Relaxed surfaces of Sc3SbGe6Te12 (P-1)

Miller indices refer to the conventional cell with roughly a = 7.4 Å, b = 7.3 Å, c = 14.0 Å, alpha = 95.2°, beta = 79.8°, gamma = 119.6°. A slab's termination, or an adsorbate's site, needn't be the most stable one. Unless it was free, the lattice is the bulk crystal's, which may come from another functional.

A (10-1) slab (12 Ge, 2 Sb, 6 Sc and 24 Te atoms), relaxed in r2SCAN:
44
Lattice="7.3627 0 0 -2.4553 16.242 0 0 0 25.7045" pbc="T T F"
Te 2.57 12.247 7.445
Te 1.409 8.437 7.513
Ge 4.739 13.591 8.366
Ge 2.509 6.186 8.602
Sc 3.598 9.844 8.631
Te 4.941 7.248 8.968
Te -1.156 11.326 9.097
Te 0.125 15.4 9.229
Te 3.684 3.136 9.281
Sc 1.322 12.826 10.001
Sb 6.096 4.607 10.148
Ge 0.36 8.719 10.056
Ge 4.569 0.774 10.188
Te 3.8 14.22 10.885
Te 0.099 2.044 11.096
Te 2.423 10.274 11.11
Te 1.333 6.267 11.187
Ge 5.211 11.843 11.73
Sc -1.118 15.659 11.832
Ge 2.375 3.413 11.905
Te 0.081 13.169 12.665
Te 5.102 5.176 12.825
Te 3.634 0.927 12.88
Te -1.164 9.176 13.039
Ge 6.36 2.69 13.8
Sc 0.035 6.686 13.872
Ge 1.07 10.502 13.974
Te -2.415 16.078 14.518
Te 1.274 4.059 14.609
Te 3.857 12.071 14.594
Te 2.481 8.125 14.82
Ge 4.167 5.329 15.516
Sb 2.639 1.496 15.557
Ge -1.443 13.626 15.649
Sc 4.959 9.519 15.703
Te 5.052 2.967 16.423
Te 6.155 6.945 16.475
Te 0.074 11.019 16.607
Te 1.34 15.097 16.737
Sc 2.683 12.501 17.073
Ge 3.772 16.159 17.102
Ge 1.541 8.754 17.338
Te 4.871 13.908 18.191
Te 3.71 10.098 18.259

A (01-1) slab (24 Ge, 4 Sb, 12 Sc and 48 Te atoms), relaxed in r2SCAN with the first 30 atoms held:
88
Lattice="14.775 0 0 -1.1643 15.202 0 0 0 26.5565" pbc="T T F"
Ge 1.583 10.784 11.285
Ge 8.971 10.784 11.285
Te 4.954 5.087 11.53
Te 12.341 5.087 11.53
Ge 0.135 14.644 11.539
Ge 7.522 14.644 11.539
Te 3.761 9.113 12.01
Te 11.149 9.113 12.01
Ge 0.361 3.617 12.261
Ge 7.749 3.617 12.261
Te 2.582 13.172 12.426
Te 9.97 13.172 12.426
Te 2.567 2.027 13.021
Te 9.954 2.027 13.021
Sb 5.069 11.608 13.278
Sb 12.456 11.608 13.278
Te 1.348 5.986 13.535
Te 8.735 5.986 13.535
Te 0.168 10.043 14.131
Te 7.556 10.043 14.131
Ge 3.553 4.396 14.295
Ge 10.941 4.396 14.295
Te -1.011 14.103 14.547
Te 6.376 14.103 14.547
Te 6.348 2.926 15.027
Te 13.736 2.926 15.027
Ge 2.615 8.572 15.018
Ge 10.003 8.572 15.018
Ge 1.167 12.432 15.271
Ge 8.555 12.432 15.271
Te 4.852 3.424 7.762
Te 12.325 3.39 7.766
Sb 8.893 8.926 7.992
Te 11.229 7.348 8.266
Te 3.588 7.377 8.285
Ge 14.454 2.045 8.534
Ge 7.146 2.149 8.516
Te 2.568 11.438 8.746
Te 9.86 11.49 8.75
Ge 5.705 5.779 8.977
Te 2.618 0.225 9.227
Te 10.011 0.184 9.202
Ge 13.663 5.772 9.267
Ge 4.608 9.709 9.413
Ge 12.511 9.556 9.631
Te 1.286 4.218 9.691
Te 8.742 4.19 9.71
Sc 3.69 13.767 9.988
Sc 11.137 13.899 10.043
Te 0.095 8.189 10.108
Sc 3.858 2.635 10.314
Sc 11.201 2.661 10.252
Te 7.602 8.212 10.337
Te 13.595 12.411 10.445
Te 6.22 12.392 10.554
Sc 9.978 6.648 10.823
Sc 2.548 6.681 10.837
Te 6.254 1.111 10.878
Te 13.611 1.11 10.99
Te 5.078 6.904 15.566
Sc 1.366 1.332 15.72
Sc 8.712 1.365 15.734
Te 12.436 6.903 15.679
Te 11.305 10.823 16.003
Te 3.93 10.805 16.111
Sc 0.057 5.378 16.243
Te 9.923 15.004 16.219
Sc 7.488 5.353 16.304
Te 2.655 15.026 16.449
Sc 6.388 9.316 16.513
Sc 13.835 9.448 16.569
Te 9.948 3.823 16.847
Te 2.628 3.795 16.866
Ge 5.014 13.66 16.926
Ge 12.917 13.506 17.144
Ge 5.026 2.242 17.289
Te 1.296 7.788 17.33
Te 8.679 7.83 17.354
Ge 12.985 2.235 17.579
Te 7.665 11.725 17.806
Te 0.182 11.777 17.81
Ge 11.544 5.864 18.041
Ge 4.236 5.968 18.022
Te 0.327 0.636 18.271
Te 7.46 0.666 18.291
Sb 8.632 14.289 18.564
Te 6.365 4.623 18.79
Te 13.837 4.59 18.795

A (100) slab (12 Ge, 2 Sb, 6 Sc and 24 Te atoms), relaxed in r2SCAN with the first 16 atoms held:
44
Lattice="7.3627 0 0 1.275 13.9785 0 0 0 28.1926" pbc="T T F"
Ge 5.118 13.758 11.681
Te 6.127 1.36 12.086
Te 3.723 4.689 12.615
Sb 6.184 6.506 12.948
Te 1.282 8.323 13.281
Te 6.241 11.652 13.81
Ge 8.525 13.232 14.215
Te 2.515 1.033 14.359
Ge 4.702 2.763 14.383
Te 7.451 4.453 14.878
Ge 2.389 6.074 15.247
Te 5.069 7.929 15.416
Sc 7.411 9.655 15.58
Te 2.545 11.34 15.863
Sc 5.005 13.012 16.128
Te 6.191 0.705 16.392
Te 2.618 12.544 7.53
Ge 3.726 0.283 8.003
Te 6.19 2.021 8.032
Te 3.666 5.327 8.506
Ge 5.974 6.775 8.864
Te 1.545 8.875 8.982
Sc 3.608 10.8 9.459
Te 6.212 12.251 9.513
Sc 0.047 0.006 9.611
Te 2.518 1.637 10.051
Sc 4.96 3.345 10.188
Ge 2.643 6.854 10.533
Te 7.298 5.096 10.636
Te 5.021 8.466 10.887
Ge 7.813 10.094 11.178
Te 2.445 12.032 11.651
Sc 1.233 2.343 16.643
Te 3.685 4.111 17.076
Ge 6.462 5.872 17.168
Te 1.308 7.604 17.448
Ge 4.216 9.238 17.668
Te 6.257 11.029 17.928
Ge 1.406 12.787 17.927
Te 2.489 0.316 18.486
Te 7.439 3.584 18.96
Sb 2.844 5.957 19.258
Ge 2.609 2.894 19.454
Te 5.12 7.409 19.573

A (1-23) slab (24 Ge, 4 Sb, 12 Sc and 48 Te atoms), relaxed in r2SCAN with the first 44 atoms held:
88
Lattice="12.866 0 0 -4.2583 16.9146 0 0 0 24.3725" pbc="T T F"
Ge 4.564 4.217 10.522
Ge 0.264 12.693 10.528
Ge -0.075 16.809 10.458
Te 2.134 2.141 10.636
Te 2.143 14.808 10.583
Te -2.12 14.915 10.615
Sc 0.075 0.079 10.678
Te 6.49 2.158 10.66
Te 10.864 2.155 10.688
Sc 0.056 4.245 10.682
Te 2.114 6.335 10.677
Te 6.488 6.332 10.704
Te 10.844 6.35 10.729
Sc 0.037 8.411 10.687
Te -2.026 10.49 10.75
Te 2.134 10.561 10.664
Sb 4.36 12.702 10.682
Te 6.586 14.844 10.7
Ge 8.414 4.273 10.843
Te 6.577 10.597 10.782
Ge 8.456 12.712 10.837
Ge 8.795 8.596 10.907
Ge 10.644 2.017 13.465
Ge 11.025 6.34 13.53
Ge 6.725 14.815 13.536
Te -0.004 0.016 13.59
Te 8.599 0.123 13.623
Te 8.595 4.263 13.644
Te 4.439 0.052 13.708
Sc 6.536 2.202 13.686
Te 0.085 4.281 13.668
Te 4.459 4.278 13.696
Sc 6.517 6.368 13.69
Te 0.083 8.454 13.712
Te 4.439 8.472 13.736
Te 8.575 8.457 13.684
Sc 6.498 10.534 13.694
Te 8.595 12.683 13.672
Sb -2.045 14.825 13.69
Te 4.435 12.613 13.758
Te 0.172 12.72 13.79
Ge 2.051 14.834 13.845
Ge 2.009 6.395 13.85
Ge 2.39 10.718 13.915
Te 4.177 16.899 7.139
Te 4.517 8.225 7.383
Te 8.424 4.192 7.502
Te 4.305 12.875 7.597
Te 4.442 0.037 7.685
Te 4.435 4.143 7.718
Te 0.184 12.721 7.72
Te 12.818 0.047 7.808
Te -0.045 4.244 7.81
Te 0.208 8.469 7.815
Te 8.516 12.613 7.846
Sc 2.22 14.897 7.805
Sc 6.529 2.129 7.866
Ge 1.794 2.183 7.924
Ge 10.973 2.173 7.904
Sc 6.449 6.2 7.884
Ge 2.332 6.632 7.944
Te 8.552 8.382 7.918
Ge 6.654 10.342 7.93
Ge 2.011 10.568 7.896
Sb -2.333 10.708 7.912
Ge 6.041 15.037 7.869
Ge 12.785 0.271 16.442
Ge 4.241 3.981 16.428
Ge 4.779 8.43 16.449
Ge 4.562 0.045 16.477
Te 10.887 2.231 16.455
Sc 0.124 4.412 16.488
Ge 8.466 8.439 16.469
Sc 0.044 8.484 16.506
Ge 9.14 12.491 16.504
Te 6.665 14.915 16.527
Sb 4.648 16.819 16.46
Te 6.365 2.144 16.558
Te 6.618 6.369 16.563
Te 6.621 10.566 16.564
Sc 0.094 12.631 16.568
Te 2.138 6.469 16.655
Te 2.131 10.575 16.687
Te 2.131 14.807 16.653
Te -1.99 14.653 16.776
Te 11.015 6.42 16.871
Te 2.056 2.388 16.989
Te -1.862 10.628 17.233
